Relaxed structures from a DFT study of interstitial F in amorphous In-Ga-Zn oxide (In:Ga:Zn = 3:1:1)

They can include metastable forms and reference structures, such as a clean host or a free molecule. Learned potentials proposed many of the starting structures, and made any amorphous part.

A periodic cell (FGa14In42O98Zn14, charge -1), relaxed in r2SCAN:
169
Lattice="13.0672 0 0 0 13.0672 0 0 0 13.0672" pbc="T T T"
O 3.65 5.379 0.138
O 4.277 11.131 0.061
Ga 5.428 1.989 0.222
Ga 0.044 8.638 0.356
O 6.582 9.337 0.388
Ga 12.55 3.782 0.479
O 0.239 10.41 0.455
O 6.939 2.879 0.786
O 1.216 3.044 0.819
O 6.66 6.483 0.892
O 11.93 1.969 1.002
In 2.525 7.139 1.065
O 9.303 1.156 1.264
In 8.018 8.101 1.259
O 2.488 0.207 1.424
In 4.739 9.498 1.359
O 5.532 0.737 1.536
O 9.212 4.312 1.472
In 9.736 11.194 1.545
Zn 4.259 12.404 1.455
In 2.878 3.991 1.621
In 7.216 4.718 1.68
In 0.38 12.211 1.669
O 11.92 4.902 1.838
O 0.551 7.874 1.904
O 9.737 9.158 1.944
In 7.473 0.872 2.17
O 11.319 12.364 2.159
Ga 10.896 1.109 2.26
O 7.881 11.826 2.294
O 2.13 5.69 2.511
O 3.201 8.543 2.568
Ga 10.137 5.239 2.757
O 4.988 11.067 2.82
O 8.709 6.731 2.856
O 6.766 8.784 3.024
O 3.663 2.815 3.098
In 0.119 6.14 3.097
Zn 1.211 9.235 3.163
Ga 6.852 10.611 3.227
O 0.43 0.678 3.293
O 0.992 11.056 3.298
In 2.477 1.122 3.358
O 6.483 4.775 3.55
O 10.921 1.904 3.889
O 11.181 6.489 3.876
In 9.858 8.282 3.932
O 7.627 1.523 4.095
In 6.899 6.826 4.206
F 9.021 10.352 4.27
O 9.512 4.404 4.37
In 12.884 2.397 4.494
O 0.196 4.513 4.521
O 0.98 7.724 4.482
In 3.098 7.79 4.655
Zn 0.264 12.151 4.664
O 3.684 0.221 4.766
Zn 4.264 2.984 4.877
In 7.572 3.583 4.927
O 4.936 6.976 4.877
In 4.361 11.364 4.909
O 6.522 11.192 4.991
O 11.307 9.213 5.109
Zn 7.315 13.037 5.179
O 1.704 2.022 5.283
O 3.221 9.73 5.386
In 11.129 5.042 5.552
O 8.124 7.992 5.569
O 11.746 12.735 5.57
In 10.455 11.007 5.812
In 10.243 1.393 5.883
O 5.819 2.784 5.932
Zn 12.73 8.176 5.926
O 9.111 12.712 5.917
O 3.383 4.186 6.114
O 6.958 5.457 6.076
O 11.678 3.065 6.204
In 1.395 5.049 6.177
Zn 7.261 9.672 6.176
O 1.128 11.956 6.469
In 4.822 5.79 6.584
O 12.63 6.213 6.594
O 2.68 6.706 6.591
In 2.47 0.606 6.659
O 8.392 2.566 6.732
O 6.659 0.098 7.075
O 3.709 11.919 7.122
In 2.352 10.322 7.19
O 8.809 10.32 7.202
Ga 6.607 1.935 7.336
O 9.906 5.594 7.285
In 7.935 6.722 7.386
O 0.743 8.999 7.431
O 5.9 10.034 7.527
Zn 8.397 12.201 7.67
In 12.492 12.682 7.654
Zn 8.99 4.013 7.849
O 11.307 10.996 7.757
O 11.007 1.13 7.925
Zn 5.448 11.877 7.926
O 3.658 1.818 7.98
Zn 12.385 2.622 7.982
Ga 3.292 3.631 8.002
O 0.782 1.219 8.085
O 1.503 4.106 8.113
O 5.69 7.202 8.117
Zn 1.818 7.42 8.19
O 11.161 8.281 8.239
O 4.708 4.726 8.408
In 11.664 6.242 8.472
Ga 9.622 9.287 8.497
Ga 5.074 8.873 8.643
O 3.191 8.831 8.664
In 12.512 9.774 8.895
O 8.465 7.931 8.97
O 7.486 5.254 9.115
O 6.349 2.098 9.161
O 12.01 4.07 9.283
O 8.617 12.818 9.418
Zn 9.875 1.27 9.498
O 9.447 3.162 9.484
O 0.541 6.614 9.46
Ga 5.56 5.934 9.602
O 0.32 11.805 9.553
O 5.204 12.519 9.733
Zn 1.191 0.539 9.851
In 4.28 1.47 9.931
O 9.875 10.155 10.107
In 0.881 3.945 10.19
O 2.999 3.379 10.354
In 7.392 3.489 10.425
O 10.744 6.129 10.436
O 5.133 9.589 10.414
Ga 10.534 4.222 10.611
O 3.931 6.473 10.627
In 7.001 0.23 10.693
In 8.556 6.58 10.685
O 10.7 0.154 10.893
O 6.536 7.226 10.858
O 12.524 9.326 10.912
O 2.792 0.298 10.996
In 3.069 8.372 10.998
O 2.362 10.302 10.987
Ga 9.488 11.778 10.963
O 0.541 1.987 11.068
In 4.048 11.484 11.144
O 5.656 4.571 11.232
In 12.769 6.74 11.371
In 6.99 9.443 11.447
O 8.174 1.811 11.484
O 7.673 11.451 11.482
O 8.774 4.657 11.612
In 0.541 11.094 11.553
O 5.432 1.216 11.661
Ga 3.871 4.273 11.686
In 10.557 9.163 11.866
O 0.215 4.829 12.022
In 11.902 1.191 12.119
O 11.056 3.229 12.098
O 8.717 8.201 12.12
In 5.332 6.602 12.429
O 1.384 7.723 12.354
O 10.238 11.07 12.612
In 1.992 1.4 12.729
O 0.387 12.914 12.698
O 11.637 7.699 12.868
O 3.777 2.791 13.029
In 9.109 2.866 13.033
O 4.006 8.142 12.966

A periodic cell (FGa14In42O98Zn14, charge -1), relaxed in HSE06:
169
Lattice="13.0672 0 0 0 13.0672 0 0 0 13.0672" pbc="T T T"
O 3.633 5.367 0.125
O 4.28 11.138 0.051
Ga 5.459 1.998 0.209
Ga 0.051 8.638 0.333
O 6.582 9.363 0.441
O 0.237 10.409 0.443
Ga 12.547 3.779 0.468
O 6.934 2.919 0.787
O 1.222 3.045 0.779
O 6.654 6.485 0.881
O 11.941 1.97 0.992
In 2.516 7.133 1.055
O 9.296 1.212 1.27
In 8.002 8.097 1.286
In 4.713 9.511 1.347
O 2.5 0.214 1.427
O 9.207 4.352 1.445
Zn 4.277 12.414 1.447
O 5.584 0.72 1.49
In 2.864 3.982 1.61
In 9.745 11.161 1.561
In 7.22 4.742 1.686
In 0.365 12.206 1.664
O 11.928 4.892 1.836
O 0.547 7.863 1.88
O 9.721 9.144 1.976
O 11.305 12.376 2.121
In 7.494 0.849 2.174
Ga 10.896 1.119 2.241
O 7.905 11.812 2.314
O 2.105 5.676 2.47
O 3.195 8.537 2.56
Ga 10.132 5.243 2.752
O 4.994 11.054 2.812
O 8.705 6.729 2.877
O 3.631 2.826 3.104
In 0.119 6.136 3.083
O 6.79 8.769 3.063
Zn 1.218 9.225 3.133
Ga 6.851 10.596 3.226
O 0.437 0.679 3.285
O 0.946 11.042 3.278
In 2.473 1.121 3.356
O 6.514 4.778 3.557
O 10.95 1.875 3.89
O 11.188 6.482 3.863
In 9.843 8.269 3.951
O 7.623 1.506 4.084
In 6.898 6.819 4.243
F 9.026 10.336 4.308
O 9.529 4.394 4.363
In 12.892 2.402 4.494
O 0.204 4.515 4.535
O 0.996 7.715 4.462
O 3.656 0.191 4.746
In 3.104 7.803 4.655
Zn 0.276 12.157 4.659
Zn 4.273 3.027 4.87
In 7.584 3.57 4.916
O 4.919 6.954 4.873
In 4.372 11.363 4.899
O 6.514 11.182 4.986
O 11.29 9.19 5.124
Zn 7.338 13.02 5.187
O 1.692 2 5.281
O 3.231 9.738 5.375
In 11.155 5.044 5.524
O 8.122 7.955 5.606
O 11.747 12.7 5.578
In 10.461 10.975 5.846
In 10.279 1.335 5.862
O 5.835 2.77 5.912
Zn 12.748 8.174 5.911
O 9.127 12.686 5.928
O 3.374 4.204 6.116
O 6.933 5.444 6.087
O 11.659 3.061 6.199
In 1.391 5.071 6.194
Zn 7.269 9.654 6.2
O 1.139 11.963 6.465
In 2.476 0.603 6.65
In 4.805 5.819 6.606
O 12.623 6.212 6.594
O 2.665 6.721 6.59
O 8.419 2.526 6.686
O 6.675 0.099 7.08
O 3.711 11.926 7.106
In 2.36 10.333 7.17
O 8.821 10.307 7.224
Ga 6.627 1.935 7.32
O 9.932 5.556 7.274
In 7.942 6.636 7.414
O 0.742 9.03 7.42
O 5.915 10.049 7.554
Zn 8.404 12.19 7.685
In 12.508 12.677 7.652
Zn 9.254 3.858 7.752
O 11.323 11.008 7.774
O 11.017 1.126 7.922
Zn 5.442 11.893 7.928
O 3.634 1.827 7.985
Zn 12.409 2.617 7.968
Ga 3.282 3.64 7.992
O 0.788 1.206 8.079
O 1.495 4.11 8.12
O 5.663 7.226 8.123
Zn 1.826 7.463 8.195
O 11.159 8.289 8.253
O 4.664 4.76 8.416
In 11.665 6.259 8.473
Ga 9.604 9.257 8.518
O 3.188 8.885 8.651
Ga 5.069 8.897 8.659
In 12.512 9.771 8.89
O 8.486 7.872 8.958
O 6.347 2.122 9.133
O 7.404 5.31 9.179
O 12.015 4.063 9.281
O 0.514 6.671 9.446
O 8.609 12.819 9.435
Zn 9.89 1.247 9.509
O 9.454 3.155 9.48
Ga 5.54 5.968 9.608
O 0.328 11.811 9.559
O 5.198 12.539 9.741
Zn 1.194 0.531 9.854
In 4.281 1.478 9.918
O 9.825 10.142 10.12
In 0.873 3.908 10.198
O 2.985 3.375 10.38
In 7.388 3.52 10.379
O 10.745 6.126 10.424
O 5.126 9.617 10.431
Ga 10.532 4.231 10.613
O 3.943 6.546 10.614
In 6.999 0.252 10.695
In 8.528 6.594 10.708
O 10.668 0.15 10.943
O 6.531 7.285 10.901
O 12.501 9.376 10.904
O 2.802 0.316 11.002
In 3.091 8.407 11.021
O 2.369 10.317 11.012
Ga 9.459 11.766 10.984
O 0.528 1.969 11.07
In 4.046 11.501 11.143
O 5.635 4.588 11.246
In 12.777 6.728 11.359
O 8.141 1.855 11.471
In 6.965 9.455 11.502
In 0.54 11.097 11.55
O 7.64 11.466 11.485
O 5.438 1.26 11.634
O 8.777 4.665 11.584
Ga 3.881 4.218 11.718
In 10.545 9.158 11.856
O 0.199 4.82 11.997
In 11.9 1.19 12.124
O 11.04 3.224 12.096
O 8.712 8.207 12.146
O 1.387 7.725 12.341
In 5.317 6.585 12.424
O 10.191 11.038 12.627
In 1.99 1.385 12.734
O 0.387 12.911 12.703
O 11.651 7.707 12.829
In 9.081 2.896 13.017
O 4.007 8.13 12.985
O 3.79 2.773 13.055
